Relaxed surfaces of Ir2Ga (Pm)

Miller indices refer to the conventional cell with roughly a = 4.6 Å, b = 2.8 Å, c = 19.7 Å, beta = 94.3°. A slab's termination, or an adsorbate's site, needn't be the most stable one. Unless it was free, the lattice is the bulk crystal's, which may come from another functional.

A (001) slab (6 Ga and 12 Ir atoms), relaxed in r2SCAN with the first 10 atoms held:
18
Lattice="2.8163 0 0 0 4.5922 0 0 0 31.8195" pbc="T T F"
Ir 1.408 0.489 11.396
Ir 0 2.761 11.675
Ir 0 0.152 13.672
Ga 1.408 2.441 13.792
Ir 0 1.768 15.876
Ir 1.408 4.054 15.964
Ga 1.408 1.028 18.005
Ir 0 3.28 18.181
Ir 0 1.156 20.177
Ga 1.408 3.44 20.337
Ga 1.408 1.268 7.019
Ir 0 3.594 7.344
Ir 0 1.353 9.252
Ga 1.408 3.521 9.439
Ir 1.408 0.4 22.376
Ir 0 2.669 22.466
Ir 0 4.396 24.578
Ga 1.408 2.11 24.7

A (001) slab (6 Ga and 12 Ir atoms), relaxed in r2SCAN with the first 10 atoms held:
18
Lattice="2.8163 0 0 0 4.5922 0 0 0 31.8335" pbc="T T F"
Ir 0 0.152 11.591
Ga 1.408 2.441 11.712
Ir 0 1.768 13.795
Ir 1.408 4.054 13.884
Ga 1.408 1.028 15.925
Ir 0 3.28 16.1
Ir 0 1.156 18.097
Ga 1.408 3.44 18.257
Ir 1.408 0.433 20.339
Ir 0 2.72 20.345
Ir 0 1.481 7.225
Ga 1.408 3.7 7.164
Ir 1.408 0.562 9.33
Ir 0 2.85 9.583
Ga 1.408 2.017 22.452
Ir 0 4.284 22.565
Ir 0 2.065 24.53
Ga 1.408 4.391 24.825

A (201) slab (30 Ga and 60 Ir atoms), relaxed in r2SCAN with the first 23 atoms held:
90
Lattice="2.8163 0 0 0 39.8965 0 0 0 24.3821" pbc="T T F"
Ga 1.408 24.445 10.364
Ir 0 4.672 10.458
Ga 1.408 9.267 11.686
Ir 0 15.762 11.736
Ir 0 29.1 11.67
Ga 1.408 35.891 11.746
Ir 0 11.488 11.987
Ir 1.408 31.443 11.995
Ir 1.408 18.084 12.078
Ir 0 38.122 12.071
Ir 0 7.118 12.187
Ir 1.408 22.764 12.224
Ga 1.408 27.069 12.177
Ga 1.408 0.398 12.339
Ir 0 2.538 12.253
Ga 1.408 13.674 12.3
Ir 0 20.466 12.323
Ir 0 33.781 12.282
Ga 1.408 4.93 12.619
Ir 0 25.053 12.712
Ir 0 9.585 13.925
Ga 1.408 29.649 13.941
Ir 0 36.143 13.991
Ga 1.408 8.275 7.264
Ga 1.408 35.119 7.29
Ir 0 10.457 7.467
Ga 1.408 12.67 7.451
Ir 0 14.851 7.51
Ir 0 28.376 7.529
Ir 1.408 30.699 7.513
Ir 1.408 17.182 7.6
Ga 1.408 26.227 7.637
Ir 0 37.252 7.569
Ga 1.408 39.466 7.665
Ir 0 1.742 7.797
Ga 1.408 4.002 7.779
Ir 0 19.537 7.843
Ir 0 32.965 7.802
Ir 0 6.169 7.899
Ir 1.408 21.863 7.867
Ir 0 24.142 8.225
Ga 1.408 15.46 9.548
Ir 0 8.776 9.575
Ga 1.408 28.745 9.551
Ir 0 35.346 9.579
Ir 1.408 11.144 9.667
Ir 0 30.995 9.702
Ir 0 17.693 9.787
Ir 1.408 37.699 9.79
Ir 1.408 2.451 9.954
Ga 1.408 6.704 9.959
Ga 1.408 19.88 10.041
Ir 0 22.022 10.047
Ir 0 26.55 10.018
Ga 1.408 33.219 10.014
Ir 0 0.135 10.111
Ir 0 13.37 10.084
Ga 1.408 16.351 14.027
Ir 0 31.902 14.241
Ir 1.408 11.871 14.269
Ir 0 18.613 14.337
Ga 1.408 7.548 14.383
Ir 0 27.573 14.356
Ir 1.408 38.406 14.39
Ir 0 0.878 14.497
Ir 1.408 3.157 14.516
Ir 0 14.231 14.483
Ga 1.408 20.833 14.489
Ga 1.408 34.083 14.509
Ir 0 23.042 14.575
Ir 0 5.47 14.738
Ga 1.408 25.339 14.802
Ir 0 16.593 16.228
Ir 0 30.018 16.15
Ir 1.408 32.314 16.447
Ir 0 7.925 16.468
Ga 1.408 10.095 16.522
Ir 0 12.295 16.496
Ir 1.408 18.852 16.521
Ga 1.408 36.849 16.539
Ir 0 21.21 16.604
Ir 0 34.659 16.556
Ir 0 39.101 16.603
Ga 1.408 27.948 16.715
Ga 1.408 1.409 16.83
Ir 0 3.625 16.752
Ga 1.408 14.44 16.762
Ir 1.408 23.523 16.762
Ir 0 25.82 16.812
Ga 1.408 5.794 17.043

A (100) slab (18 Ga and 36 Ir atoms), relaxed in r2SCAN with the first 20 atoms held:
54
Lattice="2.8163 0 0 0 19.6448 0 0 0 27.769" pbc="T T F"
Ir 0 13.3 11.45
Ir 0 17.636 11.739
Ga 1.408 0.119 12.255
Ir 0 2.254 12.415
Ga 1.408 9.004 12.624
Ir 0 6.812 12.875
Ga 1.408 4.589 13.053
Ir 0 11.176 13.178
Ir 0 15.45 13.419
Ga 1.408 13.311 13.74
Ir 1.408 17.718 14.026
Ir 0 0.411 14.543
Ir 1.408 2.706 14.708
Ir 0 9.063 14.884
Ga 1.408 6.987 15.155
Ir 0 4.923 15.456
Ir 1.408 11.354 15.476
Ga 1.408 15.8 15.74
Ir 0 13.643 16.03
Ir 0 17.979 16.319
Ir 0 17.438 7.234
Ga 1.408 19.528 7.539
Ir 0 1.996 7.908
Ga 1.408 8.548 8.145
Ga 1.408 4.243 8.173
Ir 0 6.374 8.54
Ir 0 10.708 8.578
Ga 1.408 12.925 8.84
Ir 0 15.095 9.02
Ir 1.408 17.424 9.411
Ir 0 0.099 10.013
Ir 1.408 2.415 10.136
Ir 0 8.77 10.467
Ga 1.408 6.644 10.637
Ir 1.408 11.111 10.845
Ir 0 4.549 10.935
Ga 1.408 15.465 11.155
Ga 1.408 0.507 16.717
Ir 0 2.704 17.051
Ga 1.408 9.356 17.221
Ir 0 7.226 17.376
Ga 1.408 4.974 17.57
Ir 0 11.54 17.766
Ir 0 15.836 17.939
Ga 1.408 13.685 18.239
Ir 1.408 18.08 18.691
Ir 0 0.691 18.868
Ir 1.408 2.964 19.29
Ir 0 9.419 19.44
Ir 0 5.218 19.629
Ga 1.408 7.328 19.798
Ir 1.408 11.644 19.995
Ga 1.408 16.057 20.208
Ir 0 13.923 20.33

A (11-4) slab (30 Ga and 60 Ir atoms), relaxed in r2SCAN with the first 18 atoms held:
90
Lattice="5.387 0 0 -1.7539 21.4901 0 0 0 23.6716" pbc="T T F"
Ir 0.822 9.699 11.543
Ir 0.188 16.803 11.537
Ga 3.553 9.548 11.637
Ga 2.913 16.711 11.6
Ir 2.218 7.351 11.729
Ir -1.128 14.434 11.72
Ir 1.573 14.431 11.727
Ir 1.851 2.669 11.782
Ir -0.467 7.273 11.771
Ga 0.222 12.193 11.827
Ga -0.451 19.227 11.826
Ir 2.251 19.233 11.829
Ir 4.565 2.421 11.908
Ir 3.542 4.916 11.907
Ga 0.843 5.025 11.854
Ir 2.925 12.049 11.899
Ga 3.279 0.271 12.012
Ir 0.691 0.158 12.135
Ga 1.108 7.592 7.114
Ga 0.516 14.718 7.051
Ga 3.191 10.244 7.191
Ga 2.762 17.339 7.247
Ga 3.803 3.073 7.251
Ir 3.839 7.756 7.312
Ir 3.272 14.861 7.304
Ir 2.355 5.385 7.447
Ir 1.764 12.552 7.393
Ga -0.791 19.666 7.359
Ir -0.358 5.337 7.511
Ir 0.522 10.107 7.542
Ir -0.953 12.428 7.505
Ir 0.069 17.227 7.512
Ir 4.716 0.691 7.571
Ir 1.981 0.432 7.69
Ir 1.129 2.994 7.675
Ir 1.946 19.704 7.742
Ga -0.307 8.586 9.428
Ir 2.336 8.731 9.363
Ga -0.878 15.761 9.377
Ir 1.789 15.824 9.407
Ir 3.642 6.338 9.544
Ir 3.04 13.418 9.526
Ir 0.342 13.496 9.538
Ir 3.289 1.754 9.559
Ir 0.96 6.336 9.581
Ga 1.732 11.177 9.592
Ga 1.124 18.248 9.61
Ir 3.814 18.257 9.615
Ir 0.611 1.462 9.736
Ga 2.318 4.066 9.678
Ir 4.998 3.954 9.785
Ir 4.441 11.056 9.757
Ga 3.097 20.708 9.795
Ir 0.481 20.675 9.97
Ir -0.676 10.672 13.708
Ir -1.341 17.79 13.669
Ga 1.374 17.742 13.825
Ir 0.789 8.326 13.911
Ga 2.049 10.554 13.878
Ir 0.136 15.443 13.918
Ir 2.818 15.38 13.897
Ir 0.419 3.556 13.985
Ir 2.016 5.895 13.994
Ga 4.668 5.911 14.044
Ir 3.49 8.189 13.953
Ga 4.059 13.14 14.027
Ir 0.679 20.204 14.03
Ga 3.368 20.197 14.044
Ir 3.132 3.422 14.104
Ir 1.416 13.014 14.076
Ga 1.717 1.239 14.247
Ir 4.487 1.113 14.285
Ir -0.609 9.293 15.948
Ir 3.24 11.618 15.913
Ir 2.517 18.725 15.89
Ir 1.406 16.298 16.035
Ir -1.24 16.422 15.954
Ir 1.714 4.424 16.128
Ir 0.567 6.809 16.083
Ir 2.102 9.102 16.074
Ir -0.118 13.971 16.119
Ir -0.932 21.222 16.14
Ir 4.391 4.457 16.166
Ga -0.162 18.705 16.221
Ga 0.592 11.484 16.257
Ir 2.961 2.05 16.366
Ga 3.267 6.819 16.399
Ga 2.645 14.122 16.355
Ga 1.75 21.082 16.394
Ga 0.274 2.252 16.545
